Relaxed structures from a DFT study of the reaction O-AlEt2* → O-Al(CH2CH2)* + C2H6 (hydrogen transfer between ligands; following O-H* + AlEt3 → O-AlEt2* + C2H6; the grafted Al is bonded to one O and one OH of the surface) on α-cristobalite SiO2(101) with 4.9 single silanols per nm²

They can include metastable forms and reference structures, such as a clean host or a free molecule. Learned potentials proposed many of the starting structures, and made any amorphous part.

A slab (AlC2H19O64Si32), relaxed in r2SCAN+rVV10 with the first 40 atoms held:
118
Lattice="12.8567 0 0 -2.0524 12.6918 0 0 0 25" pbc="T T F"
H 7.08 2.814 6
H 3.353 5.987 6
H -0.375 9.16 6
H 8.755 12.333 6
H 1.73 0.184 6.474
H 10.859 3.357 6.474
H 7.132 6.53 6.474
H 3.405 9.703 6.474
O 5.86 1.102 7.332
O 2.133 4.275 7.332
O 11.262 7.448 7.332
O 7.535 10.621 7.332
Si 6.589 2.542 7.355
Si 2.862 5.715 7.355
Si -0.866 8.888 7.355
Si 8.264 12.061 7.355
Si 2.254 0.295 7.843
O 9.267 0.518 7.774
Si 11.383 3.467 7.843
O 5.539 3.691 7.774
Si 7.656 6.64 7.843
O 1.812 6.864 7.774
Si 3.929 9.813 7.843
O 10.941 10.037 7.774
O 0 2.816 7.898
O 9.129 5.989 7.898
O 5.402 9.162 7.898
O 1.675 12.335 7.898
Si 5.232 0.017 8.345
O 2.383 1.84 8.29
Si 1.505 3.19 8.345
O 11.512 5.013 8.29
Si 10.634 6.363 8.345
O 7.785 8.186 8.29
Si 6.907 9.536 8.345
O 4.058 11.358 8.29
O 7.806 2.577 8.414
O 4.078 5.75 8.414
O 0.351 8.923 8.414
O 9.481 12.096 8.414
Si 9.107 1.72 8.852
O 10.407 2.676 8.865
Si 5.378 4.893 8.853
O 6.679 5.85 8.862
Si 1.65 8.063 8.851
O 2.951 9.022 8.862
Si 10.783 11.236 8.855
O -0.776 12.197 8.862
O 5.227 0.678 9.816
O 1.518 3.832 9.823
O 10.649 7.01 9.821
O 6.91 10.187 9.825
O 1.462 7.457 10.334
O 8.93 1.144 10.357
O 5.2 4.319 10.352
O 10.61 10.65 10.351
Si 4.515 0.468 11.244
O 9.177 5.375 11.247
O 1.694 11.743 11.246
O 0.047 2.206 11.264
Si 0.844 3.618 11.27
Si 9.973 6.786 11.263
O 5.452 8.541 11.255
Si 6.254 9.941 11.272
O 3.541 1.695 11.597
O -0.167 4.839 11.585
O 8.964 8.006 11.588
O 5.233 11.155 11.629
Si 9.415 1.384 11.885
Si 5.663 4.547 11.89
Si 1.933 7.711 11.864
Si 11.087 10.879 11.887
O 3.399 7.092 12.133
O 10.869 0.767 12.176
O 9.512 2.949 12.245
O 7.133 3.934 12.153
O 5.79 6.118 12.243
O 2.066 9.285 12.162
O -0.308 10.268 12.169
O -1.663 12.453 12.22
O 5.716 0.494 12.349
Si 12.428 1.138 12.394
O 1.995 3.649 12.404
Si 8.677 4.326 12.384
O 11.128 6.808 12.394
Si 4.94 7.481 12.383
O 7.414 9.982 12.397
Si 1.247 10.662 12.392
Si -0.396 5.957 12.739
Si 8.744 9.121 12.745
Si 4.996 12.356 12.663
O 8.336 0.602 12.832
Si 3.321 2.797 12.782
O 4.604 3.785 12.839
O 0.871 6.958 12.826
O 10.012 10.117 12.832
O 5.158 8.155 13.849
O 1.609 11.265 13.82
O -0.175 1.775 13.867
O 8.918 4.988 13.85
O 4.529 11.697 14.145
H 0.736 1.737 14.193
O 2.983 2.102 14.193
H 9.826 4.947 14.183
O -0.75 5.243 14.159
H 6.052 8.09 14.21
O 8.389 8.405 14.162
H -0.259 4.455 14.409
H 8.824 7.573 14.373
H 5.065 11.006 14.557
H 3.649 1.549 14.683
Al 2.758 11.887 14.93
C 4.797 0.721 16.115
H 5.683 1.357 16.144
H 3.976 1.255 16.59
C 3.005 11.969 16.799
H 3.954 11.898 17.326
H 2.195 11.693 17.469

A slab (AlC2H19O64Si32), relaxed in r2SCAN+rVV10 with the first 40 atoms held:
118
Lattice="12.8567 0 0 -2.0524 12.6918 0 0 0 25" pbc="T T F"
H 7.08 2.814 6
H 3.353 5.987 6
H -0.375 9.16 6
H 8.755 12.333 6
H 1.73 0.184 6.474
H 10.859 3.357 6.474
H 7.132 6.53 6.474
H 3.405 9.703 6.474
O 5.86 1.102 7.332
O 2.133 4.275 7.332
O 11.262 7.448 7.332
O 7.535 10.621 7.332
Si 6.589 2.542 7.355
Si 2.862 5.715 7.355
Si -0.866 8.888 7.355
Si 8.264 12.061 7.355
Si 2.254 0.295 7.843
O 9.267 0.518 7.774
Si 11.383 3.467 7.843
O 5.539 3.691 7.774
Si 7.656 6.64 7.843
O 1.812 6.864 7.774
Si 3.929 9.813 7.843
O 10.941 10.037 7.774
O 0 2.816 7.898
O 9.129 5.989 7.898
O 5.402 9.162 7.898
O 1.675 12.335 7.898
Si 5.232 0.017 8.345
O 2.383 1.84 8.29
Si 1.505 3.19 8.345
O 11.512 5.013 8.29
Si 10.634 6.363 8.345
O 7.785 8.186 8.29
Si 6.907 9.536 8.345
O 4.058 11.358 8.29
O 7.806 2.577 8.414
O 4.078 5.75 8.414
O 0.351 8.923 8.414
O 9.481 12.096 8.414
Si 9.107 1.72 8.852
O 10.407 2.676 8.865
Si 5.378 4.893 8.854
O 6.68 5.85 8.862
Si 1.65 8.063 8.85
O 2.951 9.021 8.863
Si 10.783 11.236 8.855
O -0.776 12.197 8.862
O 5.227 0.676 9.816
O 1.52 3.832 9.823
O 10.65 7.008 9.822
O 6.911 10.187 9.825
O 1.458 7.458 10.333
O 8.929 1.144 10.357
O 5.199 4.323 10.354
O 10.61 10.652 10.351
Si 4.517 0.462 11.245
O 9.181 5.371 11.249
O 1.7 11.734 11.245
O 0.052 2.2 11.26
Si 0.846 3.613 11.269
Si 9.976 6.782 11.265
O 5.459 8.533 11.25
Si 6.256 9.936 11.272
O 3.54 1.686 11.601
O -0.167 4.832 11.585
O 8.967 8 11.592
O 5.232 11.147 11.63
Si 9.416 1.38 11.886
Si 5.663 4.546 11.892
Si 1.933 7.706 11.863
Si 11.088 10.877 11.887
O 3.401 7.087 12.121
O 10.872 0.764 12.172
O 9.511 2.944 12.25
O 7.133 3.932 12.151
O 2.066 9.279 12.168
O -0.307 10.265 12.165
O -1.661 12.45 12.225
O 5.789 6.115 12.255
O 5.719 0.489 12.35
Si 12.43 1.136 12.393
O 1.997 3.646 12.402
Si 8.677 4.322 12.385
O 11.132 6.803 12.396
Si 4.939 7.48 12.38
O 7.416 9.979 12.395
Si 1.248 10.657 12.393
Si -0.393 5.948 12.74
Si 8.746 9.117 12.746
Si 4.997 12.349 12.664
O 8.339 0.593 12.831
Si 3.322 2.791 12.784
O 4.606 3.777 12.838
O 0.875 6.947 12.825
O 10.013 10.115 12.832
O 5.145 8.167 13.844
O 1.608 11.262 13.819
O -0.175 1.779 13.864
O 8.916 4.985 13.852
O 4.531 11.685 14.144
H 0.735 1.738 14.192
O 2.98 2.1 14.195
H 9.823 4.941 14.186
O -0.745 5.233 14.159
H 6.032 8.09 14.219
O 8.393 8.405 14.165
H -0.264 4.435 14.399
H 8.823 7.57 14.374
H 5.052 10.97 14.534
H 3.644 1.541 14.682
Al 2.761 11.882 14.928
C 4.789 0.716 16.113
H 5.657 1.376 16.154
H 3.948 1.225 16.582
C 3.019 11.967 16.794
H 3.983 11.907 17.296
H 2.228 11.686 17.486

A slab (AlC2H19O64Si32), relaxed in r2SCAN+rVV10 with the first 40 atoms held:
118
Lattice="12.8567 0 0 -2.0524 12.6918 0 0 0 25" pbc="T T F"
H 7.08 2.814 6
H 3.353 5.987 6
H -0.375 9.16 6
H 8.755 12.333 6
H 1.73 0.184 6.474
H 10.859 3.357 6.474
H 7.132 6.53 6.474
H 3.405 9.703 6.474
O 5.86 1.102 7.332
O 2.133 4.275 7.332
O 11.262 7.448 7.332
O 7.535 10.621 7.332
Si 6.589 2.542 7.355
Si 2.862 5.715 7.355
Si -0.866 8.888 7.355
Si 8.264 12.061 7.355
Si 2.254 0.295 7.843
O 9.267 0.518 7.774
Si 11.383 3.467 7.843
O 5.539 3.691 7.774
Si 7.656 6.64 7.843
O 1.812 6.864 7.774
Si 3.929 9.813 7.843
O 10.941 10.037 7.774
O 0 2.816 7.898
O 9.129 5.989 7.898
O 5.402 9.162 7.898
O 1.675 12.335 7.898
Si 5.232 0.017 8.345
O 2.383 1.84 8.29
Si 1.505 3.19 8.345
O 11.512 5.013 8.29
Si 10.634 6.363 8.345
O 7.785 8.186 8.29
Si 6.907 9.536 8.345
O 4.058 11.358 8.29
O 7.806 2.577 8.414
O 4.078 5.75 8.414
O 0.351 8.923 8.414
O 9.481 12.096 8.414
Si 1.629 8.045 8.831
Si 9.106 1.722 8.852
O 10.409 2.673 8.866
Si 5.377 4.906 8.875
O 6.691 5.842 8.858
O 2.943 8.998 8.862
Si 10.792 11.235 8.865
O -0.778 12.209 8.857
O 5.23 0.625 9.847
O 1.53 3.848 9.816
O 10.641 7.024 9.815
O 6.962 10.177 9.824
O 1.265 7.255 10.191
O 8.912 1.167 10.364
O 5.195 4.496 10.436
O 10.73 10.664 10.382
O 0.043 2.212 11.208
Si 0.828 3.626 11.242
O 5.45 8.541 11.202
Si 4.564 0.461 11.306
O 9.178 5.406 11.261
Si 9.97 6.819 11.26
Si 6.272 9.925 11.255
O 1.653 11.797 11.395
O 5.249 11.165 11.535
O 3.651 1.75 11.629
O -0.205 4.819 11.574
O 8.968 8.039 11.591
Si 1.822 7.588 11.659
O 1.907 9.187 11.693
O 3.31 6.995 11.772
Si 9.377 1.424 11.895
Si -1.722 10.925 11.943
Si 5.588 4.766 11.998
O 10.851 0.855 12.178
O -1.675 12.511 12.245
O 9.372 2.983 12.28
O 7.062 4.169 12.274
Si 4.685 7.645 12.336
O 5.757 0.424 12.42
Si 12.413 1.192 12.374
O 1.967 3.641 12.389
Si 8.638 4.417 12.431
O 11.136 6.832 12.381
O 7.395 9.956 12.42
O -0.277 10.369 12.413
Si 1.342 10.532 12.378
O 5.61 6.307 12.515
Si -0.42 5.942 12.726
Si 5.052 12.288 12.661
O 8.36 0.574 12.849
Si 3.33 2.863 12.764
O 0.868 6.923 12.788
Si 8.767 9.143 12.768
O 9.991 10.195 12.822
O 4.549 3.904 12.897
O 4.379 8.598 13.585
O -0.196 1.891 13.827
O 2.156 10.657 13.753
O 8.947 5.084 13.882
O -0.766 5.219 14.143
O 4.845 11.442 14.111
H 0.706 1.834 14.17
O 2.965 2.152 14.187
H 9.874 5.119 14.161
O 8.637 8.446 14.219
H -0.404 4.338 14.294
H 8.479 7.498 14.262
Al 3.605 9.928 14.43
H 3.629 1.616 14.626
H 5.631 11.39 14.669
H 3.386 7.539 16.36
C 3.645 9.71 16.36
H 1.878 8.427 16.52
H 4.683 9.684 16.718
C 2.932 8.424 16.812
H 3.189 10.576 16.853
H 2.964 8.287 17.896

A slab (AlC2H19O64Si32), relaxed in r2SCAN+rVV10 with the first 40 atoms held:
118
Lattice="12.8567 0 0 -2.0524 12.6918 0 0 0 25" pbc="T T F"
H 7.08 2.814 6
H 3.353 5.987 6
H -0.375 9.16 6
H 8.755 12.333 6
H 1.73 0.184 6.474
H 10.859 3.357 6.474
H 7.132 6.53 6.474
H 3.405 9.703 6.474
O 5.86 1.102 7.332
O 2.133 4.275 7.332
O 11.262 7.448 7.332
O 7.535 10.621 7.332
Si 6.589 2.542 7.355
Si 2.862 5.715 7.355
Si -0.866 8.888 7.355
Si 8.264 12.061 7.355
Si 2.254 0.294 7.843
O 9.266 0.518 7.774
Si 11.383 3.467 7.843
O 5.539 3.691 7.774
Si 7.656 6.64 7.843
O 1.812 6.864 7.774
Si 3.929 9.813 7.843
O 10.942 10.037 7.774
O 0 2.816 7.898
O 9.129 5.989 7.898
O 5.402 9.162 7.898
O 1.675 12.335 7.898
Si 5.232 0.017 8.345
O 2.383 1.84 8.29
Si 1.505 3.19 8.345
O 11.512 5.013 8.29
Si 10.634 6.363 8.345
O 7.785 8.186 8.29
Si 6.907 9.536 8.345
O 4.058 11.358 8.29
O 7.806 2.577 8.414
O 4.078 5.75 8.414
O 0.351 8.923 8.414
O 9.48 12.096 8.414
Si 9.107 1.72 8.852
O 10.407 2.676 8.865
Si 5.378 4.893 8.854
O 6.679 5.85 8.862
Si 1.65 8.063 8.851
O 2.951 9.022 8.863
Si 10.782 11.236 8.855
O -0.776 12.197 8.862
O 5.228 0.678 9.816
O 1.519 3.834 9.822
O 10.648 7.01 9.821
O 6.909 10.188 9.825
O 1.463 7.456 10.334
O 8.931 1.143 10.357
O 5.2 4.318 10.352
O 10.611 10.652 10.351
Si 4.514 0.471 11.244
O 1.692 11.746 11.248
O 0.044 2.211 11.261
Si 0.843 3.621 11.268
O 9.172 5.381 11.25
Si 9.971 6.79 11.264
O 5.449 8.545 11.256
Si 6.252 9.944 11.272
O 3.54 1.7 11.594
O -0.168 4.843 11.581
O 8.965 8.011 11.588
O 5.232 11.159 11.63
Si 9.415 1.387 11.886
Si 5.662 4.548 11.89
Si 1.932 7.713 11.864
Si 11.087 10.883 11.887
O 3.398 7.094 12.137
O 10.869 0.771 12.181
O 9.511 2.953 12.24
O 7.131 3.935 12.156
O 5.789 6.12 12.239
O 2.064 9.287 12.16
O -0.31 10.272 12.173
O -1.663 12.458 12.217
O 5.714 0.497 12.35
Si 12.429 1.143 12.394
O 1.993 3.653 12.401
Si 8.675 4.328 12.385
O 11.127 6.811 12.395
Si 4.939 7.483 12.384
O 7.412 9.986 12.396
Si 1.247 10.664 12.394
Si -0.397 5.958 12.738
Si 8.743 9.126 12.745
Si 4.995 12.361 12.664
O 8.335 0.607 12.832
Si 3.319 2.8 12.78
O 4.602 3.789 12.839
O 0.869 6.959 12.826
O 10.01 10.124 12.832
O 1.612 11.264 13.821
O -0.17 1.782 13.865
O 8.918 4.986 13.853
O 5.161 8.153 13.85
O 4.529 11.705 14.147
H 0.743 1.745 14.189
O 2.977 2.103 14.189
H 9.827 4.947 14.183
O -0.751 5.24 14.155
H 6.056 8.092 14.208
O 8.387 8.413 14.163
H -0.266 4.444 14.397
H 8.833 7.589 14.383
H 5.069 11.023 14.567
H 3.641 1.548 14.681
Al 2.758 11.893 14.932
C 4.778 0.726 16.117
H 5.653 1.377 16.155
H 3.944 1.246 16.588
C 3.003 11.977 16.801
H 3.953 11.92 17.327
H 2.197 11.692 17.473

A slab (AlC2H19O64Si32), relaxed in r2SCAN+rVV10 with the first 40 atoms held:
118
Lattice="12.8567 0 0 -2.0524 12.6918 0 0 0 25" pbc="T T F"
H 7.08 2.814 6
H 3.353 5.987 6
H -0.375 9.16 6
H 8.755 12.333 6
H 1.73 0.184 6.474
H 10.859 3.357 6.474
H 7.132 6.53 6.474
H 3.405 9.703 6.474
O 5.86 1.102 7.332
O 2.133 4.275 7.332
O 11.262 7.448 7.332
O 7.535 10.621 7.332
Si 6.589 2.542 7.355
Si 2.862 5.715 7.355
Si -0.866 8.888 7.355
Si 8.264 12.061 7.355
Si 2.254 0.295 7.843
O 9.267 0.518 7.774
Si 11.383 3.467 7.843
O 5.539 3.691 7.774
Si 7.656 6.64 7.843
O 1.812 6.864 7.774
Si 3.929 9.813 7.843
O 10.941 10.037 7.774
O 0 2.816 7.898
O 9.129 5.989 7.898
O 5.402 9.162 7.898
O 1.675 12.335 7.898
Si 5.232 0.017 8.345
O 2.383 1.84 8.29
Si 1.505 3.19 8.345
O 11.512 5.013 8.29
Si 10.634 6.363 8.345
O 7.785 8.186 8.29
Si 6.907 9.536 8.345
O 4.058 11.358 8.29
O 7.806 2.577 8.414
O 4.078 5.75 8.414
O 0.351 8.923 8.414
O 9.481 12.096 8.414
Si 9.107 1.72 8.851
O 10.407 2.676 8.865
Si 5.378 4.892 8.853
O 6.679 5.85 8.862
Si 1.65 8.063 8.851
O 2.951 9.022 8.862
Si 10.783 11.236 8.855
O -0.776 12.197 8.862
O 5.227 0.678 9.815
O 1.517 3.834 9.822
O 10.649 7.01 9.821
O 6.906 10.188 9.825
O 1.464 7.457 10.334
O 8.932 1.143 10.357
O 5.201 4.315 10.351
O 10.612 10.65 10.351
Si 4.513 0.472 11.244
O 9.17 5.382 11.249
O 1.692 11.747 11.249
O 0.044 2.212 11.263
Si 0.842 3.623 11.268
Si 9.97 6.791 11.263
O 5.448 8.547 11.259
Si 6.251 9.946 11.274
O 3.539 1.7 11.593
O -0.168 4.846 11.581
O 8.965 8.013 11.585
O 5.233 11.162 11.633
Si 9.417 1.389 11.885
Si 5.662 4.547 11.888
Si 1.933 7.714 11.864
Si 11.088 10.882 11.887
O 3.398 7.094 12.137
O 10.87 0.772 12.181
O 9.513 2.954 12.237
O 7.131 3.934 12.156
O 5.789 6.119 12.232
O 2.065 9.288 12.16
O -0.308 10.272 12.173
O -1.662 12.458 12.214
O 5.714 0.499 12.35
Si 12.43 1.143 12.394
O 1.994 3.657 12.4
Si 8.675 4.329 12.384
O 11.125 6.811 12.395
Si 4.94 7.482 12.384
O 7.414 9.989 12.395
Si 1.248 10.665 12.395
Si -0.397 5.96 12.738
Si 8.743 9.127 12.744
Si 4.995 12.365 12.665
O 8.336 0.61 12.833
Si 3.318 2.802 12.78
O 4.602 3.788 12.838
O 0.868 6.963 12.825
O 10.012 10.123 12.832
O 1.614 11.266 13.822
O -0.168 1.778 13.867
O 8.919 4.985 13.852
O 5.164 8.143 13.853
H 0.747 1.744 14.187
O 2.973 2.105 14.187
H 9.827 4.946 14.182
O -0.75 5.244 14.156
H 6.062 8.089 14.204
O 8.385 8.411 14.16
O 4.529 11.715 14.151
H -0.256 4.457 14.406
H 8.829 7.586 14.379
H 5.08 11.054 14.59
H 3.638 1.55 14.681
Al 2.757 11.901 14.931
C 4.778 0.74 16.109
H 5.661 1.381 16.135
H 3.955 1.273 16.583
C 2.998 11.995 16.801
H 3.942 11.94 17.339
H 2.184 11.713 17.465
